Relaxed structures: amorphous Fe62B16Co12Si10

A learned potential made each cell by melting and quenching, and DFT then relaxed it at 0 K.

A cell of the glass, with its volume free (16 B, 12 Co, 62 Fe and 10 Si atoms), relaxed in r2SCAN:
100
Lattice="10.2362 0 0 0 10.2362 0 0 0 10.2362" pbc="T T T"
Co 7.174 0.219 0.14
Fe 10.077 6.974 0.089
Co 7.359 6.292 0.488
Fe 5.419 4.771 0.582
Fe 3.164 8.821 0.601
Co 9.174 9.104 0.642
Co 4.318 0.615 0.696
B 0.21 2.752 0.671
Fe 1.718 4.283 0.656
Fe 9.496 4.795 0.887
B 1.029 9.868 0.864
Fe 8.423 2.248 1.038
Fe 6.02 2.522 1.056
Fe 1.994 1.886 1.323
Fe 6.488 8.496 1.385
Si 3.818 3.308 1.484
Fe 3.484 5.811 1.71
B 4.515 7.674 1.797
Si 6.188 0.488 2.248
Fe 0.025 0.87 2.219
Fe 7.447 4.44 2.245
Fe 8.593 7.056 2.243
Fe 1.03 6.089 2.357
Fe 0.492 8.521 2.397
Fe 2.458 10.094 2.511
Co 5.907 6.429 2.565
Fe 0.158 3.401 2.762
Fe 8.345 9.857 2.936
Co 4.298 1.61 3.043
B 8.804 2.089 3.041
B 9.303 5.197 2.978
Si 2.782 7.789 2.951
Fe 4.728 9.174 3.114
Co 2.524 3.814 3.299
Fe 5.098 4.195 3.262
Fe 6.917 2.345 3.446
Si 1.645 1.643 3.824
Fe 6.859 8.208 4.133
Fe 3.287 5.894 4.298
Co 7.87 5.904 4.425
Fe 9.404 7.734 4.364
Co 0.603 9.834 4.469
Fe 8.672 3.72 4.597
Fe 0.289 5.587 4.576
Fe 5.975 0.194 4.832
Fe 9.55 1.493 4.801
B 5.457 2.167 4.824
Si 5.674 6.247 4.948
Fe 1.545 7.636 4.893
Co 3.176 10.209 4.855
Fe 3.49 2.317 5.138
Fe 4.176 8.014 5.168
Fe 1.092 3.467 5.293
B 3.158 4.254 5.404
Si 8.398 9.601 5.364
Fe 5.274 3.99 5.662
B 0.054 8.613 5.999
Fe 7.168 2.504 6.092
Fe 1.578 1.372 6.385
B 2.705 7.218 6.423
B 8.399 0.975 6.561
Fe 7.104 5.241 6.622
Fe 1.9 5.409 6.58
Fe 9.639 4.917 6.716
Fe 8.404 7.57 6.727
Fe 2 9.234 6.772
Si 4.521 9.58 6.795
Fe 4.965 1.622 6.9
Fe 4.328 5.793 6.911
Fe 9.697 2.424 7.001
Fe 5.926 7.702 7.129
Fe 3.139 3.404 7.291
B 1.039 3.64 7.443
Fe 0.534 7.251 7.448
Co 9.75 9.916 7.448
Fe 6.969 9.98 7.449
B 8.08 3.707 7.683
Fe 5.707 3.638 8.131
B 1.21 0.468 8.279
Fe 3.418 7.723 8.253
Fe 3.323 0.481 8.435
Fe 7.961 1.746 8.542
Si 6.127 5.877 8.714
Fe 8.688 5.926 8.659
B 9.407 8.261 8.741
Fe 0.993 5.271 8.805
Fe 1.545 2.392 9.019
B 8.48 9.808 9.002
Si 5.689 1.398 9.125
Fe 9.689 3.504 9.088
Fe 3.559 5.101 9.127
Fe 7.358 8.047 9.195
Fe 5.23 9.276 9.17
Co 1.159 8.907 9.271
Fe 3.829 2.712 9.516
Fe 10.011 0.903 9.819
Fe 7.452 4.019 9.792
B 2.074 0.471 9.995
Si 2.173 6.757 10.198
Fe 4.915 7.149 10.165

A cell of the glass, with its volume free (16 B, 12 Co, 62 Fe and 10 Si atoms), relaxed in r2SCAN:
100
Lattice="10.2325 0 0 0 10.2325 0 0 0 10.2325" pbc="T T T"
B 4.672 4.091 0.01
B 8.013 4.401 0.018
Si 7.575 8.756 0.108
Fe 10.059 4.989 0.262
Fe 1.476 6.867 0.265
Fe 1.294 9.332 0.43
B 3.592 2.834 0.494
Fe 6.664 3.102 0.725
Fe 5.97 5.402 0.836
Fe 8.996 2.606 0.947
Co 2.452 4.524 0.888
Fe 9.364 7.407 0.929
Co 5.024 1.512 1.16
B 7.18 6.966 1.216
Fe 5.103 7.863 1.27
Fe 9.33 9.936 1.324
Si 0.76 1.381 1.406
Si 3.611 9.996 1.742
Si 3.712 6.084 1.945
Fe 8.25 5.129 1.958
Fe 2.715 2.017 2.194
Fe 4.527 3.783 2.18
B 0.462 8.254 2.187
Fe 7.388 0.849 2.293
Fe 0.456 3.656 2.418
Fe 2.558 8.052 2.408
Fe 7.175 8.64 2.381
Fe 1.092 5.994 2.471
B 6.12 2.494 2.598
B 6.431 4.288 2.758
B 2.562 4.075 2.901
Co 5.949 6.292 3.006
Fe 1.159 10.029 2.984
Fe 9.55 1.429 3.296
Si 8.14 3.2 3.327
Si 8.889 6.959 3.251
Fe 5.209 0.779 3.469
Fe 4.733 8.406 3.6
Fe 9.035 9.293 3.909
B 6.724 9.666 4.042
Fe 3.141 0.003 4.235
Fe 0.78 7.724 4.238
Si 3.503 2.524 4.29
Fe 9.683 4.947 4.316
Fe 4.312 4.856 4.395
Si 2.953 6.822 4.426
Co 5.94 3.081 4.499
Co 1.841 4.837 4.604
Fe 6.956 7.669 4.628
Fe 1.039 2.601 4.66
Fe 7.186 5.149 4.748
Fe 7.382 1.172 4.95
B 1.168 9.611 4.954
Co 9.939 0.756 5.563
Co 5.006 6.782 5.6
Fe 8.9 2.925 5.701
Fe 9.02 6.894 5.683
Fe 5.322 9.432 5.692
Fe 2.737 8.552 6.024
Co 7.895 9.303 5.987
Fe 4.802 1.748 6.134
Fe 2.123 0.886 6.154
Co 1.116 6.462 6.21
Fe 2.756 3.399 6.423
Co 0.28 4.375 6.566
Fe 5.267 4.365 6.611
Fe 0.177 8.793 6.602
B 6.509 0.535 6.742
Fe 3.198 5.762 6.892
Si 8.167 4.845 7.006
Fe 6.909 6.83 7.059
Fe 6.907 2.672 7.223
B 8.596 8.017 7.44
B 0.284 0.37 7.489
Fe 8.521 0.923 7.535
Fe 0.921 2.373 7.701
Fe 4.323 8.018 7.71
B 3.202 1.753 7.793
B 5.09 6.105 7.755
Fe 4.47 0.101 7.859
Fe 9.823 6.464 8.103
Fe 6.916 9.095 8.132
Fe 1.869 7.538 8.245
Fe 2.037 9.943 8.249
B 6.408 0.867 8.39
Fe 1.421 5.011 8.591
Fe 9.028 3.373 8.738
Fe 3.255 3.619 8.752
Fe 6.289 4.627 8.811
Fe 5.095 2.264 9.008
Fe 9.683 8.878 8.985
Fe 5.839 7.288 9.351
Si 10.095 1.009 9.461
Fe 3.741 6.01 9.465
Fe 8.012 6.303 9.552
Fe 2.923 1.098 9.887
Co 3.453 8.611 9.918
Fe 7.684 0.897 9.961
Co 1.136 2.944 10.073
Fe 5.45 9.94 10.052

A cell of the glass, with its volume free (16 B, 12 Co, 62 Fe and 10 Si atoms), relaxed in r2SCAN:
100
Lattice="10.2262 0 0 0 10.2262 0 0 0 10.2262" pbc="T T T"
Fe 6.435 5.391 0.132
Fe 9.376 8.957 0.093
Fe 7.535 2.72 0.222
Co 9.745 1.234 0.518
B 1.36 2.211 0.484
Fe 3.603 1.259 0.685
Si 5.289 9.683 0.686
Fe 8.719 6.613 0.837
Fe 6.866 7.971 0.762
Fe 2.562 8.829 0.914
Fe 2.346 6.239 1.001
Fe 4.589 7.422 1.102
Fe 7.619 0.198 1.208
Fe 2.515 3.687 1.307
B 0.635 9.727 1.262
Si 8.477 4.441 1.597
B 4.399 2.993 1.86
Fe 4.401 5.137 1.851
Co 0.336 5.238 1.89
Fe 0.462 7.682 1.855
Co 5.671 1.325 2.033
Fe 1.719 0.992 2.111
Fe 0.224 2.93 2.211
Fe 6.29 3.715 2.152
Fe 6.859 6.254 2.463
Co 8.174 2.194 2.59
Fe 8.468 8.453 2.565
B 1.569 9.229 2.719
Fe 3.809 9.582 2.679
Fe 6.185 8.997 2.974
Fe 9.848 0.335 3.107
Co 3.455 1.993 3.228
Fe 2.667 7.41 3.347
B 7.608 0.265 3.387
Si 4.914 6.93 3.425
B 0.946 6.247 3.453
Fe 2.257 4.548 3.614
Fe 9.077 6.394 3.668
Si 4.571 4.022 3.948
Si 7.442 4.535 3.983
Fe 6.225 2.321 4.33
Co 0.544 8.252 4.27
Fe 1.142 2.202 4.417
Fe 10.135 4.336 4.369
Si 4.607 0.513 4.49
Fe 2.194 10.105 4.489
Co 8.404 1.464 4.884
Fe 6.898 7.035 4.895
Fe 8.639 9.023 4.904
Fe 4.586 8.394 5.132
Fe 6.58 9.923 5.243
B 2.561 8.096 5.376
Fe 3.701 5.813 5.454
Fe 1.367 6.305 5.549
Si 0.059 0.378 5.633
Fe 3.54 2.361 5.553
Fe 5.867 4.14 5.927
Fe 8.283 4.573 6.114
Si 9.278 6.924 6.063
Fe 1.839 3.923 6.243
Fe 9.794 2.656 6.334
B 7.527 2.666 6.429
Fe 3.443 9.954 6.464
Fe 5.623 1.623 6.625
Fe 1.011 8.755 6.644
B 5.542 7.492 6.722
Fe 7.543 8.336 6.994
Fe 7.827 0.722 7.231
Fe 1.697 1.493 7.152
Fe 10.14 5.076 7.43
Fe 3.312 7.563 7.382
Si 4.945 5.626 7.512
Co 7.142 6.093 7.463
B 0.929 6.919 7.505
Fe 4.027 3.569 7.556
Fe 5.497 9.522 7.557
B 0.771 3.341 8.004
B 2.141 9.762 8.026
Fe 6.566 3.482 8.198
Co 9.924 0.055 8.254
Fe 3.887 1.275 8.347
Fe 2.127 5.374 8.357
Fe 9.304 7.536 8.369
Co 8.921 2.642 8.455
Fe 5.508 7.467 8.915
B 0.577 1.966 9.062
Fe 8.458 5.02 9.144
Fe 1.453 8.134 9.1
Fe 7.365 9.315 9.091
Fe 2.474 3.016 9.19
Co 3.807 9.28 9.176
B 7.523 7.048 9.26
B 8.228 0.907 9.392
Co 6.026 1.094 9.388
Fe 4.101 5.359 9.633
B 3.364 7.314 9.605
Fe 1.628 0.372 9.759
Si 0.372 6.2 9.822
Fe 0.186 3.855 10.044
Fe 4.959 3.188 10.117

A cell of the glass, with its volume free (16 B, 12 Co, 62 Fe and 10 Si atoms), relaxed in r2SCAN:
100
Lattice="10.2108 0 0 0 10.2108 0 0 0 10.2108" pbc="T T T"
Fe 2.692 6.062 0.331
Fe 5.997 2.713 0.547
Fe 6.153 5.174 0.704
Fe 0.068 5.699 0.659
Fe 6.529 7.887 0.721
Fe 2.785 9.777 0.682
Fe 5.441 0.068 0.918
B 8.105 6.259 0.857
Si 1.001 7.759 0.902
Fe 8.263 4.154 1.076
Fe 1.97 3.642 1.152
Fe 7.837 0.329 1.334
Co 3.756 1.885 1.368
Fe 0.256 9.845 1.54
Fe 9.81 2.03 1.702
Co 4.518 6.43 1.72
Fe 8.696 7.996 1.826
B 4.771 8.519 1.836
B 7.643 2.438 1.967
Co 4.247 4.063 2.019
B 0.133 4.158 2.09
Si 1.874 1.127 2.324
Fe 2.777 7.961 2.416
Fe 1.836 5.628 2.627
Fe 5.672 1.687 2.746
Fe 9.097 5.679 2.817
Fe 6.843 6.397 2.776
Fe 6.617 9.212 3.012
Fe 3.951 10.009 2.969
Fe 6.544 3.978 3.246
Co 0.343 7.637 3.309
Fe 1.514 3.246 3.509
Co 9.016 3.352 3.497
Si 9.065 9.533 3.489
Co 7.852 1.292 3.606
Co 0.193 1.083 3.821
Fe 4.956 7.687 3.812
Fe 4.363 5.33 3.992
Fe 1.727 9.345 4.285
Fe 2.888 1.307 4.465
Si 4.442 3.007 4.494
Fe 2.578 6.969 4.58
Fe 8.295 7.407 4.606
B 2.449 4.794 4.74
Fe 0.384 5.333 4.67
Fe 5.436 0.402 4.773
B 6.262 6.085 4.754
Fe 8.148 4.828 5.128
B 0.672 7.372 5.306
Si 7.752 0.056 5.511
B 1.036 0.895 5.519
Fe 6.825 2.249 5.568
Fe 9.453 2.311 5.678
Si 6.153 8.386 5.693
Fe 3.862 9.1 5.757
Fe 9.907 9.256 5.754
Fe 1.645 3.027 5.941
Fe 5.838 4.334 5.907
Fe 4.549 6.566 6.151
B 2.441 0.307 6.335
Fe 4.207 1.673 6.505
Fe 1.875 5.811 6.534
Fe 7.066 6.329 6.691
Si 10.15 4.456 6.803
Fe 9.587 6.698 6.832
Fe 3.656 4.109 6.938
Fe 1.839 8.293 6.902
Fe 7.97 8.542 7.194
Fe 5.889 0.128 7.282
Si 7.886 3.567 7.309
Fe 0.709 0.495 7.466
Co 8.134 1.062 7.604
B 10.135 8.431 7.74
Si 2.442 2.191 8.008
Fe 5.539 7.905 8.027
Co 10.129 2.61 8.078
Fe 5.895 2.677 8.085
Fe 5.533 5.092 8.25
Fe 3.281 9.842 8.192
Fe 3.449 6.387 8.304
B 9.221 9.714 8.341
Co 1.676 4.376 8.66
Fe 9.051 5.011 8.848
Fe 0.936 6.749 8.754
Fe 7.272 6.527 9.047
B 2.534 8.041 9.157
B 5.241 9.706 9.172
B 6.326 1.018 9.317
Fe 4.274 1.436 9.321
B 7.083 4.17 9.31
Fe 0.999 9.289 9.309
Fe 7.405 9.523 9.374
Fe 8.065 2.392 9.646
Fe 9.153 7.897 9.636
Fe 3.808 3.944 9.676
Co 9.597 0.749 9.771
B 5.006 6.423 9.77
Fe 1.617 1.544 10.064
Si 0.029 3.429 10.126
Co 4.247 8.197 10.087
